Relaxed structures: Pm-3m LaAlO3(110) on P-4m2 HgCdTe2(112) [zincblende (110)]

3 cells of LaAlO3(110) on 1 of HgCdTe2(112), with [1-11] along [1-10]; the film is strained by +0.0% and −0.3% in the plane and +0.2% along its normal. The learned potential PET-MAD placed the film on the substrate, for up to three pairs of terminations. DFT then relaxed up to 6 Å on each side of the interface, with the rest of the substrate held and the rest of the film rigid, and the same atoms of each slab alone.

The interface (21 Al, 10 Cd, 10 Hg, 21 La, 63 O and 20 Te atoms), relaxed in r2SCAN+rVV10:
145
Lattice="6.518 0 0 0 9.2441 0 0 0 56" pbc="T T F"
Te 4.772 6.883 7.341
Te 4.724 2.278 7.386
Cd 6.079 4.57 8.186
Hg 6.069 9.223 8.16
Cd 3.315 2.249 9.825
Hg 3.407 6.884 9.781
Te 1.703 4.575 9.938
Te 1.679 9.176 9.936
Te 4.888 2.227 12.203
Hg 0 4.543 12.208
Te 4.888 6.859 12.213
Cd 0 9.165 12.208
Hg 3.259 2.245 14.519
Te 1.629 4.561 14.523
Cd 3.259 6.867 14.519
Te 1.629 9.173 14.514
Te 4.888 2.263 16.834
Cd 0 4.569 16.83
Te 4.888 6.875 16.825
Hg 0 9.191 16.83
Cd 3.259 2.272 19.141
Te 1.629 4.578 19.136
Hg 3.259 6.894 19.141
Te 1.629 9.21 19.145
Te 4.888 2.28 21.447
Hg 0 4.596 21.452
Te 4.888 6.912 21.456
Cd 0 9.218 21.452
Hg 3.259 2.298 23.763
Te 1.629 4.614 23.767
Cd 3.259 6.92 23.763
Te 1.629 9.226 23.758
Cd 6.378 4.614 25.885
Te 4.896 2.279 26.049
Te 4.855 6.943 26.133
Hg 0.089 0.004 26.22
Hg 2.573 6.657 27.887
Te 2.05 0.135 28.235
Cd 3.401 2.696 28.36
Te 1.119 4.388 28.371
O 4.109 3.212 30.408
O 6.3 0.305 30.629
O 2.161 6.441 30.64
La 6.125 2.374 31.48
O 6.083 6.954 31.489
La 1.755 8.563 31.464
O 3.871 0.785 31.61
O 1.778 3.904 31.626
La 3.99 5.458 31.586
Al 3.003 2.465 31.688
Al 0.882 5.578 31.66
Al 5.176 8.649 31.701
O 1.727 1.604 32.767
O 6.115 4.679 32.76
O 3.939 7.712 32.765
O 3.962 3.123 33.042
O 1.706 6.201 33.139
O 6.064 9.237 33.154
Al 0.736 0.863 34.273
La 3.981 0.851 34.297
O 6.189 2.417 34.269
La 1.804 3.934 34.281
Al 5.095 3.939 34.263
O 4.013 5.489 34.251
Al 2.909 7.034 34.266
La 6.168 7.018 34.301
O 1.863 8.598 34.285
O 1.869 1.675 35.555
O 6.217 4.747 35.552
O 4.053 7.826 35.551
O 6.232 0.14 35.7
O 4.043 3.207 35.66
O 1.888 6.299 35.693
O 4.001 0.865 36.956
Al 2.914 2.406 36.956
La 6.174 2.405 36.957
O 1.829 3.947 36.956
Al 0.741 5.487 36.956
La 4.001 5.487 36.957
O 6.174 7.028 36.956
La 1.829 8.568 36.957
Al 5.086 8.568 36.956
O 6.172 0.094 38.294
O 1.828 1.635 38.295
O 4 3.175 38.294
O 6.174 4.716 38.295
O 1.827 6.257 38.294
O 4.001 7.798 38.295
Al 0.741 0.865 39.631
La 4.001 0.865 39.632
O 6.174 2.406 39.631
La 1.829 3.946 39.632
Al 5.086 3.946 39.631
O 4.001 5.487 39.631
Al 2.914 7.028 39.631
La 6.174 7.027 39.632
O 1.829 8.569 39.631
O 6.174 0.094 40.97
O 1.827 1.635 40.968
O 4.001 3.176 40.97
O 6.172 4.716 40.968
O 1.828 6.257 40.97
O 4 7.798 40.968
O 4.001 0.865 42.306
Al 2.914 2.406 42.306
La 6.174 2.405 42.306
O 1.829 3.947 42.306
Al 0.741 5.487 42.306
La 4.001 5.487 42.306
O 6.174 7.028 42.306
La 1.829 8.568 42.306
Al 5.086 8.568 42.306
O 6.222 0.13 43.575
O 4.049 3.212 43.575
O 1.876 6.293 43.575
O 1.866 1.661 43.688
O 6.211 4.743 43.688
O 4.038 7.824 43.688
La 3.984 0.847 44.959
Al 0.746 0.868 44.982
O 6.192 2.419 44.981
La 1.811 3.929 44.959
Al 5.091 3.949 44.982
O 4.019 5.5 44.981
Al 2.919 7.031 44.982
La 6.156 7.01 44.959
O 1.846 8.582 44.981
O 6.09 0.036 46.145
O 3.917 3.117 46.145
O 1.745 6.199 46.145
O 1.787 1.606 46.453
O 6.133 4.688 46.453
O 3.96 7.769 46.453
Al 3.044 2.496 47.595
Al 0.871 5.577 47.595
Al 5.216 8.659 47.595
La 6.127 2.366 47.706
La 3.955 5.447 47.706
La 1.782 8.528 47.706
O 3.889 0.784 47.77
O 1.716 3.866 47.77
O 6.061 6.947 47.77
O 6.437 0.28 48.672
O 4.264 3.362 48.672
O 2.092 6.443 48.672

The strained slab of Pm-3m LaAlO3(110) alone (21 Al, 21 La and 63 O atoms), relaxed in r2SCAN+rVV10:
105
Lattice="6.518 0 0 0 9.2441 0 0 0 32" pbc="T T F"
O 6.428 0.282 6.956
O 4.255 3.363 6.955
O 2.082 6.445 6.956
O 3.889 0.795 7.864
La 6.136 2.386 7.893
O 1.716 3.877 7.864
La 3.963 5.467 7.893
O 6.061 6.958 7.863
La 1.791 8.549 7.893
Al 3.045 2.508 8.03
Al 0.872 5.589 8.03
Al 5.218 8.671 8.03
O 1.78 1.61 9.149
O 6.125 4.692 9.149
O 3.952 7.773 9.149
O 6.08 0.038 9.485
O 3.907 3.12 9.485
O 1.734 6.202 9.485
Al 0.745 0.877 10.637
O 6.194 2.43 10.633
Al 5.09 3.958 10.637
O 4.021 5.512 10.633
Al 2.917 7.04 10.637
O 1.849 8.593 10.633
La 3.982 0.862 10.662
La 1.809 3.943 10.662
La 6.155 7.025 10.662
O 1.874 1.678 11.926
O 6.219 4.76 11.926
O 4.046 7.841 11.926
O 6.229 0.145 12.054
O 4.057 3.226 12.054
O 1.884 6.307 12.054
O 4.003 0.877 13.325
Al 2.916 2.417 13.325
La 6.176 2.417 13.325
O 1.831 3.958 13.325
Al 0.743 5.499 13.325
La 4.003 5.498 13.325
O 6.176 7.04 13.325
La 1.831 8.58 13.325
Al 5.088 8.58 13.325
O 6.174 0.106 14.662
O 1.83 1.647 14.663
O 4.002 3.187 14.662
O 6.176 4.728 14.663
O 1.829 6.268 14.662
O 4.003 7.809 14.663
Al 0.743 0.876 16
La 4.003 0.876 16
O 6.176 2.418 16
La 1.831 3.958 16
Al 5.088 3.958 16
O 4.003 5.499 16
Al 2.916 7.039 16
La 6.176 7.039 16
O 1.831 8.581 16
O 6.176 0.106 17.338
O 1.829 1.646 17.337
O 4.003 3.187 17.338
O 6.174 4.728 17.337
O 1.83 6.269 17.338
O 4.002 7.809 17.337
O 4.003 0.877 18.674
Al 2.916 2.417 18.674
La 6.176 2.417 18.675
O 1.831 3.958 18.674
Al 0.743 5.499 18.674
La 4.003 5.498 18.675
O 6.176 7.04 18.674
La 1.831 8.58 18.675
Al 5.088 8.58 18.674
O 6.223 0.142 19.943
O 4.051 3.223 19.943
O 1.878 6.305 19.943
O 1.868 1.673 20.056
O 6.213 4.754 20.056
O 4.04 7.836 20.056
La 3.985 0.859 21.328
O 6.194 2.431 21.349
La 1.813 3.94 21.328
O 4.021 5.512 21.349
La 6.158 7.022 21.328
O 1.848 8.594 21.349
Al 0.748 0.879 21.351
Al 5.093 3.961 21.351
Al 2.92 7.042 21.351
O 6.092 0.047 22.514
O 3.919 3.129 22.514
O 1.746 6.21 22.514
O 1.789 1.618 22.822
O 6.135 4.699 22.822
O 3.962 7.781 22.822
Al 3.046 2.508 23.964
Al 0.873 5.589 23.964
Al 5.218 8.67 23.964
O 3.89 0.796 24.139
La 6.129 2.377 24.074
O 1.718 3.877 24.139
La 3.956 5.459 24.074
O 6.063 6.959 24.139
La 1.784 8.54 24.074
O 6.439 0.292 25.041
O 4.266 3.373 25.041
O 2.094 6.455 25.041
